Relaxed structures: Pnnm CrB4(101) on Pm-3m LuMg(100)

4 cells of CrB4(101) on 9 of LuMg(100), with [10-1] along [010]; the film is strained by +2.1% and +1.2% in the plane and −0.4% along its normal. The learned potential PET-MAD placed the film on the substrate, for up to three pairs of terminations. DFT then relaxed up to 6 Å on each side of the interface, with the rest of the substrate held and the rest of the film rigid, and the same atoms of each slab alone.

The strained slab of Pnnm CrB4(101) alone (160 B and 40 Cr atoms), relaxed in r2SCAN+rVV10:
200
Lattice="11.129 0 0 0 11.129 0 0 0 24" pbc="T T F"
B 2.014 0.757 6.738
B 7.579 0.757 6.738
B 4.797 1.625 6.738
B 10.361 1.625 6.738
B 2.014 6.322 6.738
B 7.579 6.322 6.738
B 4.797 7.19 6.738
B 10.361 7.19 6.738
B 4.553 3.249 6.907
B 10.118 3.249 6.907
B 1.771 4.698 6.907
B 7.335 4.698 6.907
B 4.553 8.814 6.907
B 10.118 8.814 6.907
B 1.771 10.262 6.907
B 7.335 10.262 6.907
Cr 1.027 2.573 7.246
Cr 6.591 2.573 7.246
Cr 3.809 5.373 7.246
Cr 9.374 5.373 7.246
Cr 1.027 8.138 7.246
Cr 6.591 8.138 7.246
Cr 3.809 10.938 7.246
Cr 9.374 10.938 7.246
B 0.368 0.53 7.443
B 5.933 0.53 7.443
B 3.151 1.852 7.444
B 8.715 1.852 7.444
B 0.368 6.095 7.443
B 5.933 6.095 7.444
B 3.151 7.417 7.444
B 8.715 7.417 7.444
B 2.912 3.569 7.586
B 8.477 3.569 7.586
B 0.13 4.378 7.586
B 5.695 4.378 7.586
B 2.912 9.134 7.586
B 8.477 9.133 7.586
B 0.13 9.942 7.586
B 5.695 9.942 7.586
B 3.446 0.795 9.043
B 9.011 0.795 9.043
B 0.663 1.588 9.043
B 6.228 1.588 9.043
B 3.446 6.359 9.043
B 9.011 6.359 9.043
B 0.663 7.153 9.043
B 6.228 7.153 9.043
B 0.43 3.328 9.188
B 5.994 3.328 9.188
B 3.212 4.619 9.188
B 8.777 4.619 9.188
B 0.43 8.893 9.188
B 5.994 8.893 9.188
B 3.212 10.183 9.188
B 8.777 10.183 9.188
Cr 2.524 2.58 9.605
Cr 8.089 2.579 9.605
Cr 5.307 5.367 9.604
Cr 10.872 5.367 9.604
Cr 2.524 8.144 9.605
Cr 8.089 8.144 9.605
Cr 5.307 10.931 9.604
Cr 10.872 10.931 9.604
B 1.839 0.544 9.974
B 7.404 0.544 9.974
B 4.622 1.838 9.976
B 10.186 1.838 9.976
B 1.839 6.109 9.974
B 7.404 6.109 9.974
B 4.622 7.402 9.976
B 10.186 7.402 9.976
B 4.401 3.574 10.099
B 9.966 3.574 10.099
B 1.619 4.374 10.098
B 7.183 4.374 10.098
B 4.401 9.138 10.099
B 9.966 9.138 10.099
B 1.619 9.938 10.098
B 7.183 9.938 10.098
B 4.915 0.803 11.466
B 10.479 0.803 11.466
B 2.126 1.576 11.463
B 7.69 1.576 11.463
B 4.915 6.368 11.466
B 10.479 6.368 11.466
B 2.126 7.141 11.463
B 7.69 7.141 11.463
B 1.886 3.315 11.6
B 7.45 3.315 11.6
B 4.67 4.631 11.601
B 10.235 4.631 11.601
B 1.886 8.88 11.6
B 7.45 8.88 11.6
B 4.67 10.196 11.601
B 10.235 10.196 11.601
Cr 3.994 2.582 12
Cr 9.559 2.582 12
Cr 1.213 5.365 12
Cr 6.777 5.365 12
Cr 3.994 8.147 12
Cr 9.559 8.147 12
Cr 1.213 10.93 12
Cr 6.777 10.93 12
B 3.321 0.537 12.401
B 8.886 0.537 12.401
B 0.535 1.854 12.402
B 6.1 1.854 12.402
B 3.321 6.102 12.401
B 8.886 6.102 12.401
B 0.535 7.418 12.402
B 6.1 7.418 12.402
B 0.302 3.591 12.537
B 5.867 3.591 12.537
B 3.075 4.367 12.534
B 8.64 4.367 12.534
B 0.302 9.155 12.537
B 5.867 9.155 12.537
B 3.075 9.931 12.534
B 8.64 9.931 12.534
B 0.82 0.805 13.867
B 6.384 0.805 13.867
B 3.602 1.585 13.864
B 9.166 1.585 13.864
B 0.82 6.37 13.867
B 6.384 6.37 13.867
B 3.602 7.15 13.864
B 9.166 7.15 13.864
B 3.341 3.311 14.004
B 8.905 3.311 14.004
B 0.561 4.644 14.004
B 6.125 4.644 14.004
B 3.341 8.875 14.004
B 8.905 8.875 14.004
B 0.561 10.209 14.004
B 6.125 10.209 14.004
Cr 5.468 2.59 14.386
Cr 11.033 2.59 14.386
Cr 2.687 5.366 14.385
Cr 8.251 5.366 14.385
Cr 5.468 8.155 14.386
Cr 11.033 8.155 14.386
Cr 2.687 10.931 14.385
Cr 8.251 10.931 14.385
B 4.803 0.521 14.802
B 10.367 0.521 14.802
B 2.021 1.869 14.804
B 7.586 1.869 14.804
B 4.803 6.085 14.802
B 10.367 6.085 14.802
B 2.021 7.434 14.804
B 7.586 7.434 14.804
B 1.731 3.589 14.961
B 7.295 3.589 14.961
B 4.514 4.365 14.963
B 10.079 4.365 14.963
B 1.731 9.154 14.961
B 7.295 9.154 14.961
B 4.514 9.93 14.963
B 10.079 9.93 14.963
B 2.253 0.798 16.384
B 7.818 0.798 16.384
B 5.035 1.595 16.378
B 10.6 1.595 16.378
B 2.253 6.362 16.384
B 7.818 6.362 16.384
B 5.035 7.159 16.378
B 10.6 7.159 16.378
B 4.777 3.33 16.525
B 10.342 3.33 16.525
B 1.994 4.63 16.521
B 7.558 4.63 16.521
B 4.777 8.894 16.525
B 10.342 8.894 16.525
B 1.994 10.194 16.521
B 7.558 10.194 16.521
Cr 1.337 2.59 16.741
Cr 6.901 2.59 16.741
Cr 4.12 5.367 16.74
Cr 9.684 5.367 16.74
Cr 1.337 8.154 16.741
Cr 6.901 8.154 16.741
Cr 4.12 10.932 16.74
Cr 9.684 10.932 16.74
B 0.619 0.488 17.022
B 6.183 0.488 17.022
B 3.401 1.907 17.02
B 8.966 1.907 17.02
B 0.619 6.053 17.022
B 6.183 6.053 17.022
B 3.401 7.471 17.02
B 8.966 7.471 17.02
B 3.148 3.546 17.174
B 8.712 3.546 17.174
B 0.368 4.412 17.177
B 5.932 4.412 17.177
B 3.148 9.11 17.174
B 8.712 9.11 17.174
B 0.368 9.977 17.177
B 5.932 9.977 17.177

The interface (160 B, 40 Cr, 36 Lu and 36 Mg atoms), relaxed in r2SCAN+rVV10:
272
Lattice="11.129 0 0 0 11.129 0 0 0 38.4" pbc="T T F"
Lu 0.003 0.003 6.73
Lu 3.713 0.003 6.73
Lu 7.423 0.003 6.73
Lu 0.003 3.712 6.73
Lu 3.713 3.712 6.73
Lu 7.423 3.712 6.73
Lu 0.003 7.422 6.73
Lu 3.713 7.422 6.73
Lu 7.423 7.422 6.73
Mg 1.857 1.858 8.554
Mg 5.567 1.858 8.554
Mg 9.276 1.858 8.554
Mg 1.857 5.568 8.554
Mg 5.567 5.568 8.554
Mg 9.276 5.568 8.554
Mg 1.857 9.277 8.554
Mg 5.567 9.277 8.554
Mg 9.276 9.277 8.554
Lu 3.707 0.002 10.38
Lu 7.417 0.002 10.38
Lu 11.126 0.002 10.38
Lu 3.707 3.712 10.38
Lu 7.417 3.712 10.38
Lu 11.126 3.712 10.38
Lu 3.707 7.421 10.38
Lu 7.417 7.421 10.38
Lu 11.126 7.421 10.38
Mg 1.855 1.855 12.206
Mg 5.564 1.855 12.206
Mg 9.274 1.855 12.206
Mg 1.855 5.564 12.206
Mg 5.564 5.564 12.206
Mg 9.274 5.564 12.206
Mg 1.855 9.274 12.206
Mg 5.564 9.274 12.206
Mg 9.274 9.274 12.206
Lu 0 0 14.061
Lu 3.71 0 14.061
Lu 7.419 0 14.061
Lu 0 3.71 14.061
Lu 3.71 3.71 14.061
Lu 7.419 3.71 14.061
Lu 0 7.419 14.061
Lu 3.71 7.419 14.061
Lu 7.419 7.419 14.061
Mg 9.273 5.474 15.646
Mg 9.297 9.355 15.688
Mg 9.265 1.85 15.807
Mg 2.118 1.926 16.216
Mg 5.314 1.882 16.24
Mg 2.096 5.531 16.203
Mg 5.306 5.526 16.199
Mg 2.105 9.23 16.171
Mg 5.282 9.254 16.187
Lu 7.607 7.394 17.284
Lu 10.923 7.38 17.327
Lu 0.019 11.114 17.514
Lu 7.446 11.054 17.504
Lu 7.541 3.766 17.614
Lu 10.983 3.76 17.597
Lu 3.695 7.395 18.664
Lu 3.79 3.769 18.987
Mg 9.249 1.583 19.358
Mg 9.368 9.417 19.393
Mg 1.195 5.836 19.476
Mg 6.229 5.851 19.459
Mg 1.191 8.929 19.46
Lu 3.757 10.846 19.535
Mg 9.238 5.658 19.635
Mg 6.409 8.856 19.561
Mg 6.282 1.86 19.735
Mg 1.075 1.931 19.785
B 5.569 4.031 21.081
B 2.809 8.757 21.083
B 8.366 3.23 21.157
B 0.018 4.057 21.17
B 10.895 0.227 21.337
B 2.771 3.175 21.312
B 2.526 7.072 21.252
B 8.277 8.733 21.33
B 11.082 9.672 21.288
B 5.398 0.264 21.374
B 2.62 1.495 21.422
B 10.905 5.704 21.446
B 8.087 7.06 21.378
B 5.473 9.725 21.399
B 8.114 1.581 21.459
B 5.219 5.658 21.451
Cr 4.631 7.829 21.726
Cr 10.181 7.805 21.718
Cr 1.837 10.606 21.72
Cr 4.625 2.229 21.753
Cr 10.223 2.259 21.777
Cr 1.882 4.996 21.795
Cr 7.436 5.014 21.762
Cr 7.405 10.602 21.755
B 3.979 4.305 22.036
B 1.158 8.553 22.037
B 1.142 3.024 22.119
B 6.732 3.02 22.07
B 9.521 4.275 22.053
B 6.668 8.564 22.09
B 3.837 9.777 22.124
B 9.464 9.838 22.06
B 3.751 0.419 22.206
B 9.286 0.463 22.177
B 0.954 1.268 22.21
B 6.522 1.286 22.234
B 3.678 6.041 22.213
B 9.281 6.005 22.191
B 0.951 6.816 22.181
B 6.461 6.798 22.16
B 4.249 3.245 23.584
B 9.807 3.239 23.592
B 1.453 4.042 23.618
B 7.023 4.035 23.582
B 4.223 8.785 23.606
B 9.799 8.8 23.582
B 1.452 9.594 23.576
B 7.011 9.605 23.601
B 1.223 0.206 23.725
B 6.8 0.212 23.741
B 4.014 1.503 23.74
B 9.575 1.501 23.736
B 1.223 5.777 23.735
B 6.774 5.766 23.723
B 3.995 7.063 23.723
B 9.566 7.068 23.722
Cr 0.542 2.245 24.138
Cr 6.107 2.249 24.134
Cr 3.317 5.029 24.14
Cr 8.888 5.026 24.126
Cr 0.536 7.814 24.114
Cr 6.094 7.811 24.129
Cr 3.315 10.583 24.122
Cr 8.881 10.589 24.125
B 2.646 2.986 24.531
B 8.205 2.989 24.531
B 5.426 4.291 24.526
B 10.982 4.286 24.539
B 2.627 8.547 24.531
B 8.199 8.548 24.525
B 5.408 9.842 24.539
B 10.984 9.848 24.52
B 5.201 0.453 24.66
B 10.764 0.453 24.657
B 2.419 1.252 24.657
B 7.989 1.254 24.662
B 5.193 6.022 24.658
B 10.759 6.024 24.657
B 2.409 6.814 24.664
B 7.972 6.814 24.651
B 0.155 3.247 26.013
B 5.72 3.247 26.013
B 2.93 4.02 26.011
B 8.495 4.02 26.011
B 0.155 8.812 26.013
B 5.72 8.812 26.013
B 2.93 9.585 26.011
B 8.495 9.585 26.011
B 2.69 0.195 26.148
B 8.255 0.195 26.148
B 5.475 1.511 26.148
B 11.04 1.511 26.148
B 2.69 5.759 26.148
B 8.255 5.759 26.148
B 5.475 7.075 26.148
B 11.04 7.075 26.148
Cr 2.018 2.244 26.547
Cr 7.582 2.244 26.547
Cr 4.799 5.026 26.548
Cr 10.363 5.026 26.548
Cr 2.018 7.809 26.547
Cr 7.582 7.809 26.547
Cr 4.799 10.591 26.548
Cr 10.363 10.591 26.548
B 4.126 2.981 26.949
B 9.691 2.981 26.949
B 1.34 4.298 26.949
B 6.904 4.298 26.949
B 4.126 8.546 26.949
B 9.691 8.546 26.949
B 1.34 9.862 26.949
B 6.904 9.862 26.949
B 1.107 0.47 27.085
B 6.672 0.47 27.085
B 3.88 1.246 27.082
B 9.444 1.246 27.082
B 1.107 6.035 27.085
B 6.672 6.035 27.085
B 3.88 6.811 27.082
B 9.444 6.811 27.082
B 1.624 3.249 28.415
B 7.189 3.249 28.415
B 4.406 4.029 28.412
B 9.971 4.029 28.412
B 1.624 8.813 28.415
B 7.189 8.813 28.415
B 4.406 9.594 28.412
B 9.971 9.594 28.412
B 4.145 0.19 28.552
B 9.71 0.19 28.552
B 1.365 1.523 28.552
B 6.93 1.523 28.552
B 4.145 5.755 28.552
B 9.71 5.755 28.552
B 1.365 7.088 28.552
B 6.93 7.088 28.552
Cr 3.491 2.246 28.933
Cr 9.056 2.246 28.933
Cr 0.708 5.034 28.933
Cr 6.273 5.034 28.933
Cr 3.491 7.81 28.933
Cr 9.056 7.81 28.933
Cr 0.708 10.598 28.933
Cr 6.273 10.598 28.933
B 0.043 2.965 29.349
B 5.607 2.965 29.349
B 0.043 8.529 29.349
B 5.607 8.529 29.349
B 2.826 4.313 29.351
B 8.39 4.313 29.351
B 2.826 9.878 29.351
B 8.39 9.878 29.351
B 2.536 0.469 29.509
B 8.1 0.469 29.509
B 5.319 1.245 29.51
B 10.883 1.245 29.51
B 2.536 6.033 29.509
B 8.1 6.033 29.509
B 5.319 6.809 29.51
B 10.883 6.809 29.51
B 3.058 3.242 30.932
B 8.623 3.242 30.932
B 0.276 4.039 30.926
B 5.84 4.039 30.926
B 3.058 8.806 30.932
B 8.623 8.806 30.932
B 0.276 9.603 30.926
B 5.84 9.603 30.926
B 0.017 0.209 31.073
B 5.582 0.209 31.073
B 2.798 1.509 31.068
B 8.363 1.509 31.068
B 0.017 5.774 31.073
B 5.582 5.774 31.073
B 2.798 7.073 31.068
B 8.363 7.073 31.068
Cr 4.924 2.247 31.288
Cr 10.489 2.247 31.288
Cr 2.141 5.033 31.289
Cr 7.706 5.033 31.289
Cr 4.924 7.811 31.288
Cr 10.489 7.811 31.288
Cr 2.141 10.598 31.289
Cr 7.706 10.598 31.289
B 1.424 2.932 31.569
B 6.988 2.932 31.569
B 4.206 4.351 31.568
B 9.77 4.351 31.568
B 1.424 8.497 31.569
B 6.988 8.497 31.569
B 4.206 9.915 31.568
B 9.77 9.915 31.568
B 3.953 0.425 31.721
B 9.517 0.425 31.721
B 1.172 1.292 31.725
B 6.737 1.292 31.725
B 3.953 5.99 31.721
B 9.517 5.99 31.721
B 1.172 6.856 31.725
B 6.737 6.856 31.725
